Relaxed structures: Fm-3m NbN(100) on R-3m AgScO2(01-12)

2 cells of NbN(100) on 1 of AgScO2(01-12), with [011] along [2-1-10]; the film is strained by +3.7% and +2.7% in the plane and −0.9% along its normal. The learned potential PET-MAD placed the film on the substrate, for up to three pairs of terminations. DFT then relaxed up to 6 Å on each side of the interface, with the rest of the substrate held and the rest of the film rigid, and the same atoms of each slab alone.

The interface (7 Ag, 12 N, 12 Nb, 14 O and 7 Sc atoms), relaxed in r2SCAN+rVV10:
52
Lattice="3.1994 0 0 0 6.4604 0 0 0 43.2" pbc="T T F"
O 3.198 3.623 6.784
Ag 3.199 1.649 7.364
Sc 1.601 4.682 7.374
O 0 6.079 7.809
O 1.6 4.469 9.387
Sc 0 5.757 9.893
Ag 1.601 2.486 9.97
O 1.601 0.5 10.505
O 0 5.272 11.964
Sc 1.6 0.061 12.555
Ag 0 3.292 12.555
O 0 1.311 13.146
O 1.6 6.064 14.619
Sc 0 0.854 15.21
Ag 1.6 4.084 15.21
O 1.6 2.103 15.801
O 0 0.396 17.274
Sc 1.6 1.646 17.865
Ag 0 4.876 17.865
O 0 2.896 18.456
O 1.6 1.134 19.813
Sc 0 2.259 20.489
Ag 1.597 5.402 20.571
O 1.599 3.21 21.497
Ag 3.197 0.078 22.553
Sc 1.599 3.33 23.537
O 0 1.964 23.85
O 3.199 4.635 23.89
N 1.601 0.084 25.644
Nb 0.006 1.549 25.826
N 1.598 3.247 25.922
Nb 3.197 5.124 25.858
Nb 1.595 6.454 27.919
N 3.195 1.631 27.964
N 3.198 4.857 27.995
Nb 1.594 3.201 28.08
N 1.614 0.303 30.115
Nb 0.017 1.947 30.103
N 1.613 3.517 30.218
Nb 0.015 5.201 30.176
N 3.189 1.609 32.287
Nb 1.589 3.224 32.287
N 3.189 4.839 32.287
Nb 1.589 6.455 32.287
N 1.598 0.009 34.43
N 1.598 3.239 34.43
Nb 3.197 1.621 34.574
Nb 3.197 4.851 34.574
Nb 1.595 0.002 36.489
Nb 1.595 3.233 36.489
N 0 1.62 36.747
N 0 4.851 36.747

The strained slab of Fm-3m NbN(100) alone (12 N and 12 Nb atoms), relaxed in r2SCAN+rVV10:
24
Lattice="3.1994 0 0 0 6.4604 0 0 0 25.6" pbc="T T F"
N 1.598 0.495 7.139
N 1.601 3.6 7.46
Nb 3.197 2.013 7.551
Nb 3.197 5.481 7.55
Nb 1.605 0.257 9.422
N 0.004 1.957 9.533
N 0.005 5.162 9.642
Nb 1.604 3.563 9.693
N 1.602 0.568 11.636
Nb 0.006 2.16 11.702
N 1.603 3.789 11.832
Nb 3.199 5.541 11.857
Nb 1.603 0.26 13.893
N 0.003 1.875 13.893
Nb 1.603 3.49 13.893
N 0.003 5.105 13.893
N 1.612 0.274 16.037
N 1.612 3.504 16.037
Nb 0.011 1.886 16.181
Nb 0.011 5.117 16.181
Nb 1.609 0.268 18.095
Nb 1.609 3.498 18.095
N 0.014 1.886 18.354
N 0.014 5.116 18.354
